Relaxed structures: Zn(0001) on La2SiO5(−101) (X1 oxyorthosilicate structure)

The metal film is strained to fit the substrate, and the learned potential PET-MAD placed it. DFT then relaxed the substrate's upper half and the film's two nearest planes, with the rest of the film rigid.

The substrate's slab alone (32 La, 80 O and 16 Si atoms), relaxed in r2SCAN+rVV10:
128
Lattice="-9.7047 7.4629 0 -9.7047 -7.4629 0 0 0 32.4003" pbc="T T F"
O -10.854 0.616 5.5
O -1.15 0.617 5.5
O -14.303 -3.569 5.762
O -14.304 3.894 5.762
O -7.136 -4.725 5.928
O -7.136 2.738 5.928
O -12.169 -1.864 6.047
O -2.465 -1.864 6.047
O -16.858 -0.92 6.165
O -7.154 -0.92 6.165
La -8.573 -6.558 6.425
La -12.216 -4.778 6.361
La -8.573 0.905 6.425
La -12.216 2.685 6.361
Si -11.403 -0.537 6.542
Si -1.699 -0.537 6.542
Si -15.403 3.066 6.633
Si -5.698 3.067 6.633
La -14.547 -1.312 6.825
La -4.842 -1.312 6.825
La -8.412 -2.763 6.858
La -8.412 4.7 6.858
O -9.968 -4.585 7.126
O -9.968 2.878 7.126
O -14.626 1.775 7.206
O -4.922 1.775 7.206
O -10.046 -0.945 7.402
O -10.046 6.517 7.402
O -12.476 0.322 7.454
O -2.771 0.322 7.454
O -6.142 -3.252 7.765
O -6.142 4.211 7.765
O -12.368 -4.26 8.635
O -12.368 3.203 8.635
O -8.469 -6.477 8.927
O -15.762 -0.319 8.937
O -6.057 -0.319 8.937
O -8.469 0.986 8.927
O -13.64 -1.86 9.116
O -3.936 -1.86 9.116
O -8.627 -2.799 9.195
O -8.627 4.664 9.195
La -13.679 1.092 9.443
La -3.975 1.091 9.443
La -10.063 -4.665 9.576
La -10.063 2.798 9.576
Si -12.899 -3.145 9.734
Si -12.899 4.317 9.734
Si -16.83 0.577 9.789
Si -7.126 0.577 9.789
La -9.979 -0.925 9.946
La -9.979 6.537 9.946
La -16.055 -2.574 10.086
La -6.351 -2.574 10.086
O -11.371 0.945 10.34
O -1.666 0.945 10.34
O -16.083 1.868 10.385
O -6.379 1.868 10.385
O -13.946 -4.008 10.637
O -11.535 -2.76 10.556
O -13.946 3.455 10.637
O -11.535 4.703 10.556
O -17.392 -0.508 10.897
O -7.688 -0.508 10.897
O -13.786 0.483 11.828
O -4.098 0.467 11.822
O -7.571 -3.475 12.088
O -7.572 4.004 12.094
O -9.981 -4.719 12.163
O -9.984 2.769 12.178
O -15.143 -1.865 12.333
O -5.434 -1.89 12.34
O -10.145 -0.959 12.376
O -10.142 6.515 12.382
La -15.155 2.571 12.634
La -5.469 2.56 12.633
La -11.52 0.916 12.783
La -1.839 0.919 12.77
Si -14.377 -0.586 12.933
Si -4.685 -0.598 12.933
Si -8.618 -4.34 12.989
Si -8.621 3.152 13.004
La -11.454 -2.81 13.145
La -11.452 4.664 13.151
La -17.539 -1.08 13.271
La -7.839 -1.116 13.284
O -12.903 -4.673 13.515
O -12.873 2.789 13.534
O -7.873 -5.626 13.602
O -7.889 1.861 13.621
O -13.045 -1.007 13.805
O -3.351 -1.007 13.809
O -15.443 0.322 13.777
O -5.759 0.308 13.769
O -9.151 -3.23 14.089
O -9.145 4.271 14.102
O -5.681 3.255 14.948
O -5.648 -4.237 14.953
O -9.044 -0.371 15.257
O -18.741 -0.303 15.289
O -11.457 0.922 15.339
O -1.778 0.943 15.301
O -16.585 -1.756 15.512
O -6.887 -1.817 15.509
O -11.552 -2.907 15.588
O -11.532 4.59 15.613
La -13.12 -4.708 15.853
La -16.646 1.289 15.891
La -6.991 1.309 15.898
La -13.082 2.748 15.869
Si -6.098 -3.096 16.087
Si -6.121 4.4 16.08
Si -10.125 -6.895 16.174
Si -10.103 0.478 16.191
La -12.937 -0.926 16.3
La -3.247 -0.904 16.301
La -9.306 -2.767 16.37
La -9.301 4.831 16.374
O -9.382 -5.545 16.649
O -14.353 0.908 16.554
O -4.67 0.913 16.552
O -9.316 1.782 16.714
O -4.662 -2.756 16.789
O -14.39 -2.749 16.793
O -7.234 3.582 16.943
O -7.18 -3.94 16.962
O -10.665 -0.676 17.222
O -0.966 -0.574 17.23

The substrate's slab alone (32 La, 80 O and 16 Si atoms), relaxed in r2SCAN+rVV10:
128
Lattice="-9.7047 7.4629 0 -9.7047 -7.4629 0 0 0 32.4003" pbc="T T F"
O -10.854 0.616 5.5
O -1.15 0.617 5.5
O -14.303 -3.569 5.762
O -14.304 3.894 5.762
O -7.136 -4.725 5.928
O -7.136 2.738 5.928
O -12.169 -1.864 6.047
O -2.465 -1.864 6.047
O -16.858 -0.92 6.165
O -7.154 -0.92 6.165
La -8.573 -6.558 6.425
La -12.216 -4.778 6.361
La -8.573 0.905 6.425
La -12.216 2.685 6.361
Si -11.403 -0.537 6.542
Si -1.699 -0.537 6.542
Si -15.403 3.066 6.633
Si -5.698 3.067 6.633
La -14.547 -1.312 6.825
La -4.842 -1.312 6.825
La -8.412 -2.763 6.858
La -8.412 4.7 6.858
O -9.968 -4.585 7.126
O -9.968 2.878 7.126
O -14.626 1.775 7.206
O -4.922 1.775 7.206
O -10.046 -0.945 7.402
O -10.046 6.517 7.402
O -12.476 0.322 7.454
O -2.771 0.322 7.454
O -6.142 -3.252 7.765
O -6.142 4.211 7.765
O -12.368 -4.26 8.635
O -12.368 3.203 8.635
O -8.469 -6.477 8.927
O -15.762 -0.319 8.937
O -6.057 -0.319 8.937
O -8.469 0.986 8.927
O -13.64 -1.86 9.116
O -3.936 -1.86 9.116
O -8.627 -2.799 9.195
O -8.627 4.664 9.195
La -13.679 1.092 9.443
La -3.975 1.091 9.443
La -10.063 -4.665 9.576
La -10.063 2.798 9.576
Si -12.899 -3.145 9.734
Si -12.899 4.317 9.734
Si -16.83 0.577 9.789
Si -7.126 0.577 9.789
La -9.979 -0.925 9.946
La -9.979 6.537 9.946
La -16.055 -2.574 10.086
La -6.351 -2.574 10.086
O -11.371 0.945 10.34
O -1.666 0.945 10.34
O -16.083 1.868 10.385
O -6.379 1.868 10.385
O -13.946 -4.008 10.637
O -11.535 -2.76 10.556
O -13.946 3.455 10.637
O -11.535 4.703 10.556
O -17.392 -0.508 10.897
O -7.688 -0.508 10.897
O -13.794 0.476 11.825
O -4.089 0.476 11.825
O -7.572 -3.466 12.092
O -7.572 3.997 12.092
O -9.983 -4.705 12.171
O -9.983 2.757 12.171
O -15.14 -1.877 12.337
O -5.435 -1.877 12.337
O -10.145 -0.952 12.378
O -10.145 6.51 12.378
La -15.164 2.565 12.633
La -5.459 2.565 12.633
La -11.531 0.919 12.777
La -1.827 0.919 12.777
Si -14.383 -0.591 12.933
Si -4.678 -0.591 12.933
Si -8.62 -4.325 12.997
Si -8.62 3.138 12.997
La -11.453 -2.803 13.149
La -11.453 4.66 13.149
La -17.542 -1.097 13.277
La -7.837 -1.097 13.277
O -12.889 -4.671 13.524
O -12.889 2.792 13.524
O -7.882 -5.614 13.611
O -7.882 1.849 13.611
O -13.049 -1.005 13.808
O -3.344 -1.005 13.808
O -15.453 0.315 13.773
O -5.749 0.316 13.773
O -9.149 -3.211 14.097
O -9.149 4.252 14.097
O -5.667 -4.219 14.95
O -5.667 3.244 14.95
O -18.752 -0.341 15.27
O -9.047 -0.341 15.27
O -11.472 0.939 15.321
O -1.767 0.939 15.321
O -16.592 -1.782 15.511
O -6.887 -1.782 15.511
O -11.543 -2.887 15.602
O -11.543 4.575 15.602
La -13.104 -4.707 15.861
La -16.675 1.304 15.895
La -6.971 1.304 15.895
La -13.104 2.756 15.861
Si -6.112 -3.075 16.082
Si -6.112 4.388 16.082
Si -10.115 -6.938 16.181
Si -10.115 0.525 16.181
La -12.947 -0.91 16.301
La -3.242 -0.91 16.301
La -9.305 -2.693 16.373
La -9.305 4.769 16.373
O -14.365 0.915 16.554
O -4.661 0.915 16.554
O -9.342 -5.615 16.677
O -9.342 1.847 16.677
O -14.38 -2.748 16.789
O -4.676 -2.748 16.789
O -7.208 -3.906 16.953
O -7.208 3.557 16.953
O -10.67 -0.621 17.226
O -0.965 -0.621 17.226

The strained film alone (100 Zn atoms), relaxed in r2SCAN+rVV10:
100
Lattice="-9.7047 7.4629 0 -9.7047 -7.4629 0 0 0 32.4003" pbc="T T F"
Zn -9.327 -6.086 19.421
Zn -11.656 -4.891 19.421
Zn -7.386 -4.593 19.421
Zn -13.985 -3.697 19.421
Zn -9.715 -3.399 19.421
Zn -5.445 -3.1 19.421
Zn -12.044 -2.205 19.421
Zn -7.774 -1.906 19.421
Zn -3.504 -1.608 19.421
Zn -14.374 -1.011 19.421
Zn -10.104 -0.712 19.421
Zn -5.833 -0.414 19.421
Zn -1.563 -0.115 19.421
Zn -16.703 0.183 19.421
Zn -12.433 0.482 19.421
Zn -8.163 0.78 19.421
Zn -3.893 1.079 19.421
Zn -14.762 1.676 19.421
Zn -10.492 1.974 19.421
Zn -6.222 2.273 19.421
Zn -12.821 3.169 19.421
Zn -8.551 3.467 19.421
Zn -10.88 4.661 19.421
Zn -6.61 4.96 19.421
Zn -8.939 6.154 19.421
Zn -10.794 -6.217 21.823
Zn -8.853 -4.724 21.823
Zn -11.182 -3.53 21.823
Zn -6.912 -3.232 21.823
Zn -13.511 -2.336 21.823
Zn -9.241 -2.038 21.823
Zn -4.971 -1.739 21.823
Zn -15.84 -1.142 21.823
Zn -11.57 -0.844 21.823
Zn -7.3 -0.545 21.823
Zn -3.03 -0.247 21.823
Zn -18.169 0.052 21.823
Zn -13.899 0.35 21.823
Zn -9.629 0.649 21.823
Zn -5.359 0.947 21.823
Zn -16.229 1.544 21.823
Zn -11.958 1.843 21.823
Zn -7.688 2.142 21.823
Zn -3.418 2.44 21.823
Zn -14.287 3.037 21.823
Zn -10.017 3.336 21.823
Zn -5.747 3.634 21.823
Zn -12.347 4.53 21.823
Zn -8.076 4.828 21.823
Zn -10.406 6.022 21.823
Zn -9.344 -6.091 24.192
Zn -11.673 -4.897 24.192
Zn -7.403 -4.599 24.192
Zn -14.002 -3.703 24.192
Zn -9.732 -3.405 24.192
Zn -5.462 -3.106 24.192
Zn -12.061 -2.21 24.192
Zn -7.791 -1.912 24.192
Zn -3.521 -1.613 24.192
Zn -14.39 -1.016 24.192
Zn -10.12 -0.718 24.192
Zn -5.85 -0.419 24.192
Zn -1.58 -0.121 24.192
Zn -16.719 0.178 24.192
Zn -12.449 0.476 24.192
Zn -8.179 0.775 24.192
Zn -3.909 1.073 24.192
Zn -14.778 1.67 24.192
Zn -10.508 1.969 24.192
Zn -6.238 2.267 24.192
Zn -12.837 3.163 24.192
Zn -8.567 3.461 24.192
Zn -10.896 4.655 24.192
Zn -6.626 4.954 24.192
Zn -8.955 6.148 24.192
Zn -10.767 -6.191 26.562
Zn -8.826 -4.698 26.562
Zn -11.155 -3.504 26.562
Zn -6.885 -3.206 26.562
Zn -13.484 -2.31 26.562
Zn -9.214 -2.011 26.562
Zn -4.944 -1.713 26.562
Zn -15.813 -1.116 26.562
Zn -11.543 -0.817 26.562
Zn -7.273 -0.519 26.562
Zn -3.003 -0.22 26.562
Zn -18.143 0.078 26.562
Zn -13.872 0.377 26.562
Zn -9.602 0.675 26.562
Zn -5.332 0.974 26.562
Zn -16.202 1.571 26.562
Zn -11.932 1.869 26.562
Zn -7.661 2.168 26.562
Zn -3.391 2.466 26.562
Zn -14.261 3.063 26.562
Zn -9.991 3.362 26.562
Zn -5.721 3.66 26.562
Zn -12.32 4.556 26.562
Zn -8.05 4.854 26.562
Zn -10.379 6.049 26.562
